Relaxed crystal structures

OsP4 (P-1), relaxed in HSE06:
{"group": "P-1", "cell": {"a": 4.708, "b": 7.154, "c": 7.532, "alpha": 111.32, "beta": 90.36, "gamma": 100.3}, "sites": [["Os", "1a", 0, 0, 0], ["Os", "2i", 0.0593, 0.6282, 0.328], ["P", "2i", 0.1784, 0.1614, 0.7855], ["P", "2i", 0.2051, 0.7032, 0.8755], ["P", "2i", 0.2722, 0.4278, 0.4516], ["P", "2i", 0.3421, 0.9139, 0.5619], ["P", "2i", 0.3924, 0.1703, 0.2316], ["P", "2i", 0.4018, 0.6332, 0.0996]]}

RuSi4P4 (P1), relaxed in HSE06:
{"group": "P1", "cell": {"a": 4.932, "b": 5.625, "c": 6.161, "alpha": 85.56, "beta": 68.27, "gamma": 70.71}, "sites": [["Ru", "1a", 0, 0, 0], ["Si", "1a", 0.2378, 0.3434, 0.4322], ["Si", "1a", 0.3587, 0.5951, 0.8813], ["Si", "1a", 0.6706, 0.7763, 0.2265], ["Si", "1a", 0.8444, 0.9733, 0.6905], ["P", "1a", 0.1598, 0.0154, 0.319], ["P", "1a", 0.3415, 0.2271, 0.759], ["P", "1a", 0.622, 0.4112, 0.1224], ["P", "1a", 0.7667, 0.6431, 0.564]]}

LiSrP (P63/mmc), relaxed in HSE06:
{"group": "P6_3/mmc", "cell": {"a": 4.361, "c": 8.032}, "sites": [["Li", "2c", "1/3", "2/3", 0.25], ["Sr", "2a", 0, 0, 0], ["P", "2d", "1/3", "2/3", 0.75]]}

Ca5P8 (C2/m), relaxed in HSE06:
{"group": "C2/m", "cell": {"a": 6.915, "b": 11.893, "c": 7.49, "beta": 108.2}, "sites": [["Ca", "2a", 0, 0, 0], ["Ca", "4g", 0, 0.3252, 0], ["Ca", "4h", 0, 0.1654, 0.5], ["P", "4i", 0.2792, 0, 0.7413], ["P", "4i", 0.4481, 0, 0.3387], ["P", "8j", 0.2307, 0.348, 0.7393]]}

LiBeP (P4/nmm), relaxed in HSE06:
{"group": "P4/nmm", "origin": 2, "cell": {"a": 3.599, "c": 5.971}, "sites": [["Li", "2c", 0.25, 0.25, 0.3533], ["Be", "2a", 0.75, 0.25, 0], ["P", "2c", 0.25, 0.25, 0.7825]]}

LiBeP (F-43m), relaxed in HSE06:
{"group": "F-43m", "cell": {"a": 5.346}, "sites": [["Li", "4a", 0, 0, 0], ["Be", "4b", 0.5, 0.5, 0.5], ["P", "4c", 0.25, 0.25, 0.25]]}

K2NaGaP2 (Ibam), relaxed in HSE06:
{"group": "Ibam", "cell": {"a": 6.615, "b": 14.493, "c": 6.395}, "sites": [["K", "8j", 0.2452, 0.1742, 0], ["Na", "4a", 0, 0, 0.25], ["Ga", "4b", 0.5, 0, 0.25], ["P", "8j", 0.1985, 0.4088, 0]]}

LiZnP (F-43m), relaxed in HSE06:
{"group": "F-43m", "cell": {"a": 5.73}, "sites": [["Li", "4a", 0, 0, 0], ["Zn", "4b", 0.5, 0.5, 0.5], ["P", "4c", 0.25, 0.25, 0.25]]}

K2LiAlP2 (Ibam), relaxed in HSE06:
{"group": "Ibam", "cell": {"a": 6.139, "b": 14.747, "c": 6.094}, "sites": [["K", "8j", 0.2264, 0.1739, 0], ["Li", "4a", 0, 0, 0.25], ["Al", "4b", 0.5, 0, 0.25], ["P", "8j", 0.2204, 0.4116, 0]]}
